Relaxed surfaces of La3B3N (P-1)

Miller indices refer to the conventional cell with roughly a = 7.8 Å, b = 7.8 Å, c = 10.6 Å, alpha = 79.5°, beta = 100.5°, gamma = 120.0°. A slab's termination, or an adsorbate's site, needn't be the most stable one. Unless it was free, the lattice is the bulk crystal's, which may come from another functional.

A (001) slab (12 B, 12 La and 4 N atoms, net moment 2.5 μB), relaxed in r2SCAN with the first 6 atoms held:
28
Lattice="7.7451 0 0 -3.8706 6.7495 0 0 0 24.268" pbc="T T F"
N 0.014 0.341 10.563
N 3.866 0.364 10.561
La 1.93 1.518 12.257
La 5.804 1.461 12.403
La 0.001 5.067 12.459
La 3.859 5.06 12.452
N 5.81 1.188 8.25
N 1.942 1.253 8.251
La -0.015 2.249 8.813
La 3.896 2.249 8.821
La -1.922 6.123 9.338
La 1.935 6.099 9.421
B -1.112 3.341 14.308
B 4.973 3.341 14.306
B 0.335 0.659 14.403
B 3.523 0.658 14.4
B 0.336 2.51 14.382
B 3.524 2.51 14.382
B 1.93 3.437 14.381
B -1.942 4.783 14.356
B 1.929 5.121 14.381
B -1.943 6.472 14.37
B 1.101 6.567 14.439
B 2.759 6.567 14.436
La 5.804 1.645 16.227
La -0.01 4.899 16.249
La 3.868 4.899 16.245
La 1.929 1.579 16.415

A (10-1) slab (24 B, 24 La and 8 N atoms, net moment 5 μB), relaxed in r2SCAN:
56
Lattice="7.7451 0 0 -1.9455 11.5436 0 0 0 26.0757" pbc="T T F"
La 5.809 9.635 8.217
La 1.939 9.717 8.246
B 1.545 0.517 8.295
B 6.209 0.516 8.303
B 3.074 0.767 8.476
B 4.68 0.765 8.48
B 0.005 0.845 8.705
La 3.844 6.487 8.718
La 0.028 6.447 8.75
La 1.975 3.178 9.319
La 5.768 3.18 9.323
N -0.069 8.728 9.63
N 3.933 8.745 9.63
B 3.874 1.279 9.891
N 5.808 5.772 10.138
B -0.003 1.561 10.249
N 1.919 5.749 10.162
La -0.002 11.187 10.965
La 3.859 11.177 10.977
La 1.937 8.016 11.261
La 5.806 7.958 11.289
B 3.871 2.119 11.377
B 0.837 2.125 11.56
B 6.903 2.125 11.559
La 3.86 4.885 11.94
La 0.004 4.715 11.962
B 2.299 2.563 12.23
B 5.443 2.569 12.229
B 2.298 3.476 13.846
B 5.442 3.482 13.845
La 3.881 1.159 14.135
La -0.008 1.33 14.114
B 0.838 3.92 14.517
B 6.904 3.919 14.516
B 3.87 3.926 14.698
La -0.01 9.63 14.787
La 3.859 9.572 14.815
La 1.937 6.412 15.099
La 5.797 6.402 15.111
B -0.001 4.483 15.827
N 1.933 0.273 15.938
N 5.822 0.296 15.913
B 3.867 4.765 16.184
N 1.863 8.843 16.445
N 5.865 8.86 16.445
La 1.974 2.865 16.753
La 5.766 2.867 16.757
La 5.767 11.141 17.326
B -0.009 5.2 17.37
La 1.952 11.102 17.357
B 3.061 5.28 17.595
B 4.667 5.278 17.599
B 1.532 5.528 17.773
B 6.196 5.528 17.781
La 3.857 7.871 17.83
La -0.013 7.954 17.859

A (01-1) slab (24 B, 24 La and 8 N atoms, net moment 4.8 μB), relaxed in r2SCAN:
56
Lattice="7.7825 0 0 -1.5957 12.8197 0 0 0 24.9556" pbc="T T F"
La 3.551 1.555 7.958
La 3.572 5.421 8.056
B 0.035 12.435 8.157
B 4.703 12.093 8.279
La -0.009 1.646 8.507
N 2.065 3.724 8.537
B 6.286 11.736 8.543
B 1.531 11.836 8.509
B 3.159 11.922 8.533
N 2.033 7.009 8.639
La 0.207 5.431 8.676
La 0.518 9.328 8.67
La 4.157 9.376 8.681
B 2.314 11.004 9.712
B 6.213 10.621 9.826
La 1.921 3.284 10.963
N 0.261 5.253 11.039
B 5.38 9.849 11.025
B -0.722 9.852 11.038
B 2.339 9.933 10.99
La 0.297 12.412 10.955
N 0.041 1.589 11.061
La 4.352 12.423 11.134
La 2.241 7.138 11.194
La 6.161 3.469 11.334
La 6.257 7.263 11.389
B 0.73 9.392 11.736
B 3.932 9.358 11.703
B 3.932 8.279 13.219
B 0.73 8.314 13.253
La 0.097 1.383 13.621
La 6.187 10.409 13.566
La 0.31 5.248 13.822
La 2.421 10.534 13.762
N 6.216 3.263 13.895
B -0.718 7.822 13.931
B 5.383 7.82 13.918
N 4.401 12.418 13.917
La 4.337 1.568 13.993
La 4.365 5.259 14.001
B 2.323 7.738 13.966
B 6.231 7.051 15.129
B 2.348 6.668 15.243
La 0.505 8.296 16.274
La 4.144 8.343 16.286
N 2.629 10.663 16.317
La 4.455 12.24 16.28
N 4.192 1.128 16.418
La 6.266 3.206 16.449
B 1.503 5.75 16.422
B 3.131 5.835 16.447
B 6.159 5.935 16.412
B -0.041 5.578 16.677
B 4.626 5.236 16.799
La 1.09 12.251 16.899
La 2.707 3.297 16.997

A (-112) slab (36 B, 36 La and 12 N atoms, net moment 5 μB), relaxed in r2SCAN with the first 31 atoms held:
84
Lattice="7.7806 0 0 -0.3366 15.0681 0 0 0 29.0894" pbc="T T F"
B 1.901 9.506 12.065
B 5.11 9.513 12.057
N 7.491 4.342 12.422
La 1.552 2.692 12.474
La 5.817 2.586 12.934
N 7.659 0.936 12.985
B 1.922 10.833 13.35
B 5.132 10.841 13.342
La 1.485 13.914 13.545
La 5.575 13.955 13.651
B 6.598 11.458 13.922
La 7.313 8.831 14.041
B 0.486 11.412 13.978
B 3.524 11.523 13.956
La 3.571 8.76 14.251
N 5.535 6.793 14.729
La 7.397 5.18 14.755
B 7.442 12.457 14.958
B 3.519 12.784 15.052
N 5.762 3.38 15.281
La 3.9 4.993 15.254
La 7.726 1.414 15.759
La 3.984 1.342 15.969
B 2.694 13.83 16.032
B 7.436 13.718 16.053
B 4.363 13.783 16.088
La 5.385 11.286 16.358
La 1.695 11.327 16.465
B 1.257 14.408 16.66
B 5.829 14.401 16.667
N 3.638 9.237 17.025
La 4.761 12.466 7.697
N 3.213 13.94 8.165
La 1.418 12.623 8.368
N 3.261 10.968 8.599
La 1.691 8.946 9.02
La 5.303 8.937 9.046
B 1.208 5.807 9.13
La 3.127 3.912 9.19
B 5.869 6.179 9.187
B 4.326 6.408 9.397
B 2.698 6.477 9.379
B 7.45 6.566 9.396
La 7.386 3.865 9.768
La 3.385 0.254 9.994
N 1.552 2.032 10.177
B 3.485 7.527 10.392
B 7.379 7.91 10.429
La 7.691 0.16 10.64
N 1.367 13.578 10.615
La 3.46 11.593 11.154
B 6.545 8.902 11.442
La 7.431 11.521 11.364
B 3.515 8.812 11.456
B 0.449 8.903 11.465
La 1.478 6.389 11.875
La 5.493 6.407 12.01
La 5.53 7.571 17.107
La 1.938 7.453 17.452
N 3.842 5.863 17.673
B 1.601 0.675 17.956
B 6.181 0.653 17.978
La 5.785 3.782 17.995
La 2.029 3.808 18.108
B 3.058 1.276 18.53
B -0.006 1.338 18.589
B 4.739 1.25 18.571
La 3.414 13.705 18.677
La -0.252 13.606 18.778
N 1.724 11.52 19.028
La 3.618 10.005 19.298
B 3.911 2.318 19.514
B 0.025 2.653 19.609
N 1.879 8.322 19.756
La 0.279 10.001 19.923
La 3.856 6.348 20.239
B 0.823 3.75 20.585
B 3.875 3.657 20.56
B 6.981 3.791 20.575
B 5.457 4.158 20.824
La 0.249 6.274 20.753
B 2.312 4.374 20.856
La 1.923 1.387 20.966
La 5.908 1.392 20.976

A (100) slab (24 B, 24 La and 8 N atoms, net moment 2.5 μB), relaxed in r2SCAN:
56
Lattice="7.7451 0 0 1.929 10.4418 0 0 0 28.6316" pbc="T T F"
B 7.738 0.253 8.207
La 2.231 1.311 8.209
La 5.501 1.32 8.214
B 2.769 9.809 9.282
B 8.82 9.809 9.282
La 7.739 4.122 9.413
La 3.853 4.3 9.458
B 5.797 10.065 9.465
B 4.206 9.733 10.162
B 7.389 9.743 10.167
N 1.979 2.935 10.319
N 5.746 2.936 10.313
La 5.813 7.512 10.577
La 1.923 7.621 10.717
La 7.737 1.024 11.232
N 7.725 5.521 11.42
La 3.862 1.221 11.514
N 3.878 5.569 11.484
B 4.207 9.338 11.937
B 7.392 9.343 11.94
La 1.888 4.345 12.395
La 5.822 4.306 12.397
B 2.751 9.272 12.74
B 8.853 9.27 12.739
B 5.801 9.142 12.825
La 3.892 7.073 13.824
La 7.71 7.079 13.842
B 1.93 8.918 14.144
B 5.795 8.901 14.488
La 1.903 0.304 14.807
La 5.831 0.298 14.79
B 1.924 8.677 15.807
B 4.974 8.547 15.892
B 6.617 8.55 15.893
La 3.908 3.032 16.236
La 7.719 3.071 16.235
B 3.517 8.481 16.695
B 8.077 8.476 16.691
N 1.918 1.808 17.148
La 1.934 6.157 17.118
N 5.816 1.856 17.212
La 5.804 6.353 17.4
La 5.802 10.198 17.914
La 1.911 10.307 18.054
N 3.817 4.442 18.313
N 7.795 4.441 18.318
B 3.519 8.086 18.47
B 8.081 8.076 18.465
La 1.942 3.078 19.174
La 5.802 3.255 19.218
B 1.928 7.754 19.166
B 4.956 8.01 19.349
B 6.65 8.01 19.35
La 3.565 6.067 20.423
La 8.04 6.058 20.418
B 5.803 7.124 20.425

A (101) slab (24 B, 24 La and 8 N atoms, net moment 6 μB), relaxed in r2SCAN with the first 26 atoms held:
56
Lattice="7.7451 0 0 -1.9416 13.2635 0 0 0 24.6933" pbc="T T F"
N 0.014 5.298 10.931
N 3.866 5.311 10.912
B -1.119 10.059 10.938
B 4.973 10.062 10.937
B 1.927 10.2 10.904
La 1.942 3.75 10.989
La 5.796 3.783 11.015
La -0.013 12.547 10.997
La 3.874 12.557 10.995
La 1.93 7.355 11.079
La 5.804 7.432 11.215
B 0.335 9.59 11.616
B 3.523 9.595 11.621
B 0.335 8.455 13.072
B 3.523 8.459 13.077
La 5.799 10.617 13.478
La 1.928 10.695 13.614
La 0.004 1.002 13.678
La 3.857 1.035 13.704
La -0.016 5.492 13.698
La 3.871 5.502 13.696
B 1.931 7.85 13.79
B -1.115 7.987 13.756
B 4.977 7.99 13.756
N -0.008 12.738 13.781
N 3.844 12.751 13.762
La 3.875 1.441 8.077
La 0.002 1.669 8.145
B -0.35 12.859 8.196
B 4.212 12.861 8.196
La 3.885 5.241 8.431
La -0.022 5.312 8.466
La -0.011 9.869 8.456
La 3.874 9.864 8.458
B 1.118 12.268 8.542
B 2.743 12.266 8.539
N 1.902 3.891 8.628
N 5.829 3.853 8.628
B 5.804 12.27 8.643
B 1.932 11.221 9.58
B 5.801 11 9.817
B 5.803 7.049 14.877
B 1.926 6.828 15.113
N -0.03 0.933 16.065
N 3.898 0.895 16.066
B 5.8 5.78 16.05
B 1.115 5.783 16.154
B 2.74 5.782 16.151
La -0.016 8.185 16.235
La 3.869 8.18 16.237
La 3.88 12.737 16.228
La -0.027 12.808 16.263
La 5.798 3.117 16.549
B -0.354 5.188 16.497
B 4.208 5.19 16.497
La 1.924 3.345 16.616

A (014) slab (60 B, 60 La and 20 N atoms, net moment 14.3 μB), relaxed in r2SCAN with the first 59 atoms held:
140
Lattice="7.7825 0 0 2.4725 27.9571 0 0 0 29.6414" pbc="T T F"
B 1.593 6.49 12.22
N 5.896 24.542 12.276
La 5.574 2.609 12.637
B 5.515 7.793 12.631
La 5.974 22.086 12.557
B 0.772 7.825 12.748
B 2.439 7.853 12.684
La 1.542 2.452 12.785
La 7.385 13.272 12.79
La 3.697 13.396 12.78
La 9.48 21.715 12.894
B 3.91 8.632 12.994
B 7.116 8.636 13
N 1.757 19.264 13.129
N 3.978 27.689 13.529
B 3.929 10.36 13.658
B 7.135 10.364 13.664
La 4.037 25.238 13.764
La 7.348 5.6 13.878
La 3.66 5.724 13.867
B 2.491 11.171 13.91
La 1.72 16.544 13.873
B 8.606 11.143 13.974
B 5.529 11.203 14.026
La 5.471 16.387 14.021
La 7.543 24.867 14.101
B 1.669 12.506 14.438
N 7.621 22.411 14.382
B 5.52 12.733 14.7
N 7.35 2.827 14.756
La 7.428 0.371 15.037
La 1.718 8.851 15.117
B 1.66 14.035 15.111
B 4.698 14.067 15.228
B 6.365 14.096 15.163
La 5.469 8.695 15.265
La 3.529 19.515 15.27
La 7.624 19.639 15.26
La 3.152 0.001 15.374
B 3.26 14.878 15.479
B 7.836 14.875 15.474
N 5.683 25.506 15.609
N 5.432 5.975 16.009
B 3.279 16.606 16.144
B 7.855 16.603 16.138
La 5.491 3.523 16.244
La 7.586 11.967 16.347
La 3.492 11.842 16.358
B 6.417 17.414 16.39
La 5.647 22.787 16.353
B 1.674 17.446 16.506
B 4.75 17.385 16.454
La 9.397 22.63 16.501
La 1.215 3.153 16.581
N 1.293 0.697 16.862
B 5.596 18.748 16.918
N 3.494 9.07 17.236
B 9.446 18.975 17.18
B 5.586 20.278 17.591
La 7.442 0.486 7.979
La 3.612 0.595 7.966
La 1.617 3.932 8.907
La 5.488 3.877 9.09
B 6.415 25.858 9.108
B 4.934 26.531 9.096
B 9.586 25.85 9.252
B 3.303 26.472 9.252
B 7.997 26.539 9.319
B 4.117 27.908 9.613
B 5.498 0.206 9.793
B 1.621 1.525 10.145
La 1.957 15.661 10.098
La 7.93 23.904 10.095
La 4.315 24.228 10.052
B 4.66 1.562 10.247
B 6.337 1.579 10.201
La 5.474 14.989 10.174
La 3.518 7.042 10.351
La 7.505 7.102 10.371
N 1.766 17.801 10.387
B 3.225 2.39 10.47
B 7.787 2.383 10.464
B 3.222 4.133 11.114
B 7.795 4.135 11.102
N 5.52 13.062 11.17
La 7.874 19.098 11.216
N 7.837 21.59 11.3
B 6.346 4.922 11.417
La 5.512 10.517 11.408
B 4.679 4.899 11.465
B 1.614 4.987 11.467
La 5.942 27.276 11.545
La 9.973 27.411 11.549
La 1.6 10.152 11.58
N 3.765 15.854 11.635
La 3.568 18.421 11.578
B 5.519 6.253 11.966
La 3.65 6.631 17.619
La 5.644 15.129 17.598
La 7.472 25.768 17.608
La 3.732 25.903 17.614
La 1.666 14.936 17.735
B 2.512 20.338 17.66
B 8.633 20.314 17.713
N 7.141 3.583 17.857
B 3.98 21.101 18.005
B 7.181 21.104 18.01
La 7.083 6.035 18.057
N 1.564 12.306 18.441
B 3.99 22.806 18.698
B 7.185 22.82 18.688
La 1.677 9.836 18.759
La 7.434 18.095 18.819
La 3.716 18.224 18.828
N 5.364 7.112 18.926
B 2.548 23.647 18.881
B 8.645 23.634 18.923
La 7.06 1.29 19.036
B 5.585 23.649 19.039
La 2.911 0.974 19.11
La 5.166 9.396 19.223
B 9.488 24.998 19.349
B 5.559 25.241 19.551
B 9.461 26.617 19.842
N 7.32 15.655 19.929
B 6.375 26.674 19.932
B 7.872 27.305 19.915
La 7.554 13.099 20.015
N 3.307 10.309 20.136
La 9.501 21.359 20.05
B 4.741 26.622 20.071
B 3.264 27.3 20.053
La 5.598 20.973 20.261
La 3.28 12.576 20.351
N 5.606 18.449 20.451
La 3.594 24.563 21.162
La 7.557 24.681 21.158
N 1.498 13.765 21.254
La 5.57 16.484 21.386
La 9.047 15.876 21.566

A (012) slab (36 B, 36 La and 12 N atoms, net moment 4.4 μB), relaxed in r2SCAN:
84
Lattice="7.7825 0 0 2.4017 16.2476 0 0 0 27.2878" pbc="T T F"
La 1.984 3.504 7.906
La 5.906 3.611 7.961
B 6.229 0.706 8.137
La 2.166 10.178 8.233
B 1.608 0.659 8.294
B 4.743 1.321 8.328
La 5.68 9.539 8.41
B 3.115 1.21 8.471
B 7.811 1.274 8.528
La 6.527 15.071 8.582
La 2.286 14.775 8.679
N 2.137 12.254 9.098
B 3.944 2.444 9.291
N 5.943 7.722 9.409
B 7.824 2.657 9.508
La 3.95 6.597 9.887
N 3.695 9.727 9.867
La 7.74 6.413 10.005
B 3.94 3.768 10.309
B 0.89 3.8 10.359
B 6.986 3.778 10.4
La 8.075 12.309 10.541
La 3.857 11.966 10.72
N 8.196 14.726 10.741
La 5.775 1.265 10.93
B 2.342 4.433 10.923
B 5.544 4.466 10.901
La 2.054 1.384 10.978
La 5.808 8.862 12.05
B 2.349 5.904 12.087
B 5.551 5.869 12.119
La 2.072 9.1 12.198
N 1.976 12.063 12.345
La 6.292 14.886 12.44
B 8.687 6.607 12.576
B 7.01 6.525 12.656
B 3.95 6.589 12.691
La 9.784 14.52 12.675
N 3.818 1.026 12.978
La 7.926 4.023 12.955
La 3.895 3.798 13.102
B 7.852 7.699 13.503
B 3.928 7.863 13.785
La 7.885 11.765 14.186
La 3.854 11.539 14.332
N 7.962 14.537 14.309
La 1.996 1.043 14.613
B 4.77 9.038 14.631
B 7.83 8.974 14.597
B 3.093 8.955 14.711
La 5.488 0.676 14.848
N 2.021 3.5 14.943
La 1.926 6.463 15.089
La 5.972 6.7 15.238
B 1.648 9.659 15.201
B 6.229 9.694 15.169
La 9.726 14.178 16.31
B 1.655 11.13 16.365
B 6.236 11.096 16.387
La 6.005 14.298 16.358
N 3.584 0.837 16.547
La 7.923 3.596 16.568
La 3.705 3.254 16.747
B 3.108 11.763 16.929
B 4.794 11.784 16.888
B 7.84 11.794 16.979
La 4.04 9.15 17.283
N 8.085 5.835 17.421
La 7.83 8.965 17.401
B 3.956 12.906 17.78
N 5.837 7.84 17.879
B 7.836 13.119 17.997
N 1.861 3.308 18.19
La 1.711 0.787 18.609
La 5.253 0.492 18.705
B 3.969 14.289 18.76
B 8.665 14.353 18.816
La 6.1 6.023 18.878
B 7.037 14.242 18.96
B 2.39 14.904 18.993
La 1.831 5.384 19.055
B 5.551 14.857 19.151
La 5.874 11.952 19.327
La 2.014 12.059 19.382

A (-111) slab (24 B, 24 La and 8 N atoms, net moment 1.4 μB), relaxed in r2SCAN:
56
Lattice="7.7806 0 0 3.5164 11.1658 0 0 0 27.6841" pbc="T T F"
La 4.162 5.754 7.878
La 6.91 9.295 8.084
N 5.222 7.654 8.449
La 3.37 9.277 8.651
B 1.645 0.075 8.806
B 6.35 0.501 9.067
B 4.794 0.415 9.272
B 3.165 0.509 9.271
B 7.931 0.714 9.356
La 2.083 2.899 9.967
La 5.737 2.997 10.014
N 3.784 5.242 10.079
B 3.934 1.107 10.609
La 5.399 7.12 10.784
B 7.786 1.445 10.868
La 9.607 6.749 10.856
N 3.475 8.594 11.113
La 5.445 10.642 11.569
La 9.414 10.615 11.716
B 3.945 1.811 12.135
B 0.872 1.91 12.217
B 6.969 1.937 12.204
La 3.824 4.497 12.945
B 2.341 2.174 12.984
B 5.517 2.228 12.981
La 7.888 4.351 13.143
N 9.692 6.395 13.247
La 3.519 8.337 13.633
La 7.853 7.954 14.051
N 9.46 9.897 14.437
La 7.748 0.775 14.542
La 4.031 0.629 14.74
B 2.339 2.898 14.703
B 5.515 2.951 14.7
B 6.983 3.216 15.467
B 8.667 3.189 15.48
B 3.91 3.314 15.549
La 1.957 5.676 15.968
La 5.926 5.65 16.115
N 7.897 7.698 16.571
B 7.85 3.681 16.816
La 9.545 9.542 16.828
La 5.972 9.171 16.901
B 3.921 4.019 17.075
N 7.588 11.05 17.606
La 2.119 2.129 17.67
La 5.772 2.227 17.717
B 7.704 4.412 18.328
B 4.69 4.617 18.413
B 3.061 4.711 18.412
B 1.505 4.624 18.617
B 6.211 5.051 18.878
La 8.001 7.014 19.033
N 6.15 8.638 19.235
La 4.462 6.996 19.6
La 7.21 10.538 19.806

A (-111) slab (24 B, 24 La and 8 N atoms, net moment 6 μB), relaxed in r2SCAN:
56
Lattice="7.7806 0 0 3.5164 11.1658 0 0 0 27.6841" pbc="T T F"
La 4.205 5.752 7.876
La 6.921 9.323 8.08
N 5.251 7.671 8.441
La 3.387 9.272 8.644
B 1.656 0.096 8.789
B 6.361 0.512 9.065
B 4.804 0.441 9.269
B 3.175 0.538 9.258
B 7.943 0.728 9.342
La 2.089 2.915 9.983
La 5.733 3.01 10.011
N 3.898 5.195 10.067
B 3.938 1.112 10.609
La 5.44 7.137 10.782
B 7.778 1.445 10.861
La 9.676 6.754 10.903
N 3.513 8.621 11.058
La 5.432 10.644 11.531
La 9.423 10.577 11.711
B 3.943 1.817 12.134
B 0.869 1.903 12.214
B 6.965 1.94 12.194
B 2.339 2.179 12.98
B 5.518 2.226 12.982
La 3.844 4.506 12.953
La 7.91 4.352 13.152
N 9.698 6.345 13.314
La 3.524 8.278 13.678
La 7.848 8.014 14.006
N 9.454 9.947 14.37
La 7.726 0.773 14.532
La 4.012 0.619 14.731
B 2.338 2.899 14.702
B 5.517 2.947 14.704
B 6.986 3.223 15.47
B 8.671 3.186 15.491
B 3.912 3.309 15.55
La 1.949 5.715 15.973
La 5.94 5.648 16.153
N 7.859 7.671 16.626
B 7.857 3.681 16.824
La 9.476 9.537 16.781
La 5.932 9.154 16.902
B 3.917 4.014 17.075
N 7.474 11.096 17.617
La 2.122 2.116 17.674
La 5.766 2.21 17.702
B 7.693 4.398 18.343
B 4.68 4.588 18.426
B 3.051 4.685 18.415
B 1.494 4.613 18.619
B 6.199 5.03 18.896
La 7.985 7.019 19.04
N 6.12 8.621 19.243
La 4.451 6.968 19.604
La 7.167 10.539 19.808

A (1-13) slab (48 B, 48 La and 16 N atoms, net moment 12.2 μB), relaxed in r2SCAN with the first 44 atoms held:
112
Lattice="7.7806 0 0 3.367 24.8597 0 0 0 27.5078" pbc="T T F"
B 3.853 23.622 11.629
B 6.891 23.6 11.74
B 9.965 23.657 11.693
La 3.085 18.261 11.86
La 6.827 18.428 12.006
N 5.351 7.119 12.07
La 5.406 9.592 12.223
B 3.028 22.319 12.226
La 8.922 9.977 12.495
B 6.886 22.109 12.493
N 8.976 12.45 12.648
La 7.501 1.141 12.713
La 3.462 1.308 12.858
B 3.023 20.828 12.978
B 7.73 20.772 13.026
B 6.061 20.806 13.09
La 8.99 15.24 13.399
La 4.9 15.354 13.401
B 4.624 20.006 13.387
B 9.196 20.002 13.378
N 3.394 4.056 13.466
La 3.489 6.533 13.573
La 6.985 6.924 13.935
N 7.08 9.4 14.042
B 4.646 18.314 14.13
B 9.217 18.31 14.12
La 8.942 22.962 14.107
La 4.852 23.076 14.109
B 7.78 17.51 14.418
B 3.038 17.488 14.53
B 6.112 17.544 14.482
La 7.013 12.149 14.65
La 2.974 12.316 14.795
N 1.498 1.006 14.86
La 1.553 3.479 15.012
B 6.956 16.207 15.015
La 5.069 3.865 15.285
B 3.033 15.997 15.282
N 5.123 6.338 15.438
La 7.015 19.888 15.502
La 2.976 20.056 15.648
B 3.877 14.66 15.815
B 6.95 14.716 15.768
B 2.208 14.694 15.879
La 1.553 3.002 7.944
La 5.508 2.892 7.951
B 5.837 5.657 8.939
B 4.357 4.981 8.961
B 2.721 5.04 9.089
B 1.229 5.684 9.077
La 6.878 24.463 9.104
B 7.421 4.986 9.189
La 10.757 24.524 9.258
La 9.186 15.804 9.383
La 4.944 16.586 9.42
B 3.539 3.635 9.55
B 7.402 3.39 9.744
La 3.702 7.322 9.805
La 7.342 7.647 9.843
N 9.03 13.678 9.775
B 0.462 2.042 10.229
B 3.527 2.094 10.179
B 6.568 2.06 10.28
N 4.984 18.523 10.368
B 1.913 1.266 10.567
B 5.133 1.25 10.551
La 8.783 21.488 10.649
La 7.326 12.516 10.682
La 4.977 21.164 10.66
N 7.27 10.051 10.932
N 3.213 15.761 10.904
La 3.011 13.198 11.096
B 5.289 24.419 11.302
B 8.507 24.413 11.309
La 1.62 4.247 11.441
La 5.384 4.377 11.437
La 5.093 9.086 16.083
La 8.838 9.225 16.075
B 5.342 13.909 16.204
B 8.545 13.909 16.224
N 10.73 22.774 16.222
La 7.475 0.386 16.448
N 3.206 3.461 16.587
La 3.143 0.991 16.944
La 5.08 16.837 16.888
La 8.8 16.964 16.88
B 5.353 12.24 16.987
B 8.545 12.231 16.992
B 3.91 11.413 17.216
B 2.226 11.431 17.269
B 6.946 11.422 17.386
La 3.127 5.834 17.652
La 6.767 6.161 17.706
B 3.071 10.088 17.759
La 8.924 22.053 17.808
N 4.758 24.84 17.817
N 8.706 19.456 17.857
B 6.929 9.859 17.987
La 4.669 22.56 18.101
B 3.048 8.497 18.336
La 3.078 13.766 18.26
B 7.747 8.446 18.444
La 6.956 14.164 18.44
B 1.458 7.809 18.45
N 6.97 16.699 18.524
B 4.634 7.824 18.58
B 6.111 8.506 18.569
N 10.661 21.436 19.071
La 6.938 18.724 19.337
La 8.926 10.498 19.546
La 4.948 10.612 19.538
La 2.634 19.35 19.509

A (-211) slab (36 B, 36 La and 12 N atoms, net moment 8.9 μB), relaxed in r2SCAN:
84
Lattice="11.9523 0 0 -5.4077 11.7323 0 0 0 28.6575" pbc="T T F"
La 8.591 4.075 8.062
B 0.76 0.346 8.506
La 6.478 7.337 8.508
B 6.683 10.668 8.501
La 0.242 3.888 9.056
B 1.342 1.418 9.518
N 9.966 3.015 9.482
N 8.25 5.804 9.604
B 6.154 9.673 9.641
La -1.633 7.215 9.679
La 5.121 4.452 10.051
La 10.687 0.618 10.31
B 2.084 2.537 10.42
La -3.289 10.579 10.367
B 5.32 8.589 10.506
B 4.851 7.027 10.641
B 2.658 4.027 10.727
La 2.069 6.673 10.782
N -0.549 5.465 11.03
B 1.335 1.255 11.25
B 6.166 9.816 11.333
La 9.305 4.22 11.369
La 0.295 9.931 11.579
N -1.866 8.552 11.667
La 7.408 7.51 11.979
B 4.471 6.133 12.102
La 3.894 1.547 12.213
B 3.433 4.667 12.175
B 1.205 0.338 12.699
La 0.703 3.469 12.669
B 6.858 10.46 12.727
La 3.995 9.223 12.817
N 1.379 8.208 12.925
La -0.745 6.87 13.093
B 5.141 6.84 13.442
La 7.415 0.967 13.637
B 3.247 3.777 13.57
N -0.002 11.247 13.573
La -2.56 10.166 13.941
La 5.862 4.273 14.141
B 1.857 1.008 14.331
B 5.932 8.031 14.262
B 6.673 9.523 14.327
B 2.598 2.5 14.395
La 2.669 6.258 14.517
La 11.091 0.365 14.717
La 1.115 9.563 15.021
B 5.284 6.753 15.088
N 3.125 11.016 15.085
B 3.39 3.691 15.215
La 9.275 3.66 15.565
N 7.152 2.322 15.733
La 4.535 1.307 15.841
B 1.672 0.071 15.93
La 7.828 7.062 15.988
B -4.627 10.193 15.959
La 4.636 8.983 16.445
B 5.098 5.863 16.483
B 4.06 4.398 16.556
La 1.123 3.021 16.678
N 10.397 1.979 16.991
La 8.236 0.6 17.078
B 2.365 0.714 17.325
La -0.775 6.311 17.289
B 7.195 9.276 17.408
N 9.079 5.066 17.627
La 6.462 3.858 17.876
B 5.873 6.503 17.931
B 3.68 3.504 18.017
B 3.21 1.941 18.152
B 6.446 7.994 18.238
La -2.157 9.913 18.347
La 6.412 11.684 18.29
La 3.409 6.078 18.606
B 2.376 0.857 19.016
La 10.164 3.315 18.978
N 0.281 4.727 19.054
B 7.189 9.113 19.139
N -1.435 7.516 19.176
La 8.289 6.642 19.602
La 2.052 3.193 20.149
B -4.182 10.185 20.151
B -3.56 11.595 20.157
La -0.061 6.455 20.596

A (111) slab (36 B, 36 La and 12 N atoms, net moment 7.7 μB), relaxed in r2SCAN:
84
Lattice="11.9523 0 0 4.7617 12.5657 0 0 0 27.3049" pbc="T T F"
La 3.471 0.749 8.412
N 2.894 2.86 8.353
B 12.487 6.309 8.48
B 13.131 7.706 8.541
La 12.556 3.018 8.734
La 15.038 10.112 9.024
La 10.389 7.967 9.139
La 7.89 1.589 9.24
B 11.45 5.413 9.303
B 12.867 8.956 9.529
La 4.353 3.807 9.695
N 1.532 0.349 9.77
B 10.518 4.309 10.014
B 12.678 10.474 10.067
La 6.632 10.585 10.134
B 9.973 2.798 10.297
B 13.393 11.912 10.327
N 4.69 1.489 10.395
B 10.665 5.835 10.765
La 11.111 0.37 10.937
B 11.89 9.218 10.879
La 8.148 5.065 11.025
La 13.221 6.722 11.092
N 4.429 10.173 11.111
La 10.397 11.519 11.216
B 8.349 0.48 11.636
B 8.971 2.172 11.612
La 2.686 1.105 11.805
La 4.651 7.789 11.923
B 10.456 6.839 12.137
B 11.089 8.559 12.191
N 7.63 11.218 12.199
La 13.797 10.064 12.547
La 11.355 3.985 12.663
La 6.191 2.209 12.752
La 8.357 8.666 12.829
B 8.734 3.199 12.905
B 12.303 12.391 12.925
N 14.603 7.485 13.291
La 5.528 10.821 13.509
B 8.854 4.69 13.622
B 9.51 6.222 13.619
B 10.829 9.638 13.686
B 11.484 11.171 13.683
La 2.858 5.04 13.796
N 5.735 8.375 14.013
B 6.843 0.095 14.4
B 8.036 3.469 14.38
La 11.982 7.194 14.476
La 9.386 1.085 14.552
La 8.984 11.875 14.642
La 6.542 5.796 14.758
N 12.709 4.643 15.106
B 9.249 7.301 15.114
B 9.883 9.021 15.168
La 3.735 8.071 15.382
La 0.939 2.19 15.5
B 6.606 1.122 15.693
B 7.228 2.814 15.669
La 9.942 4.341 16.089
N 3.957 5.687 16.194
La 7.118 9.138 16.213
La 12.191 10.796 16.28
La 4.466 2.924 16.368
B 8.449 6.643 16.426
B 9.674 10.026 16.54
N 10.887 1.806 16.909
B 5.604 0.496 17.008
B 6.945 3.948 16.978
La 13.707 5.276 17.17
B 7.661 5.386 17.238
B 9.82 11.551 17.29
N 2.093 2.946 17.535
La 15.986 12.053 17.61
B 7.471 6.904 17.776
B 8.889 10.447 18.002
La 7.687 1.705 18.065
La 9.95 7.893 18.166
La 5.3 5.749 18.281
La 3.022 0.277 18.57
B 7.208 8.154 18.764
B 7.852 9.552 18.825
La 12.106 2.545 18.893
N 0.731 0.435 18.952
